Relaxed crystal structures

MgMnTe4 (P21/c), relaxed in r2SCAN:
{"group": "P2_1/c", "cell": {"a": 7.034, "b": 7.02, "c": 7.015, "beta": 89.84}, "sites": [["Mg", "2a", 0, 0, 0], ["Mn", "2d", 0.5, 0, 0.5], ["Te", "4e", 0.1183, 0.1108, 0.388], ["Te", "4e", 0.3914, 0.6171, 0.3839]]}
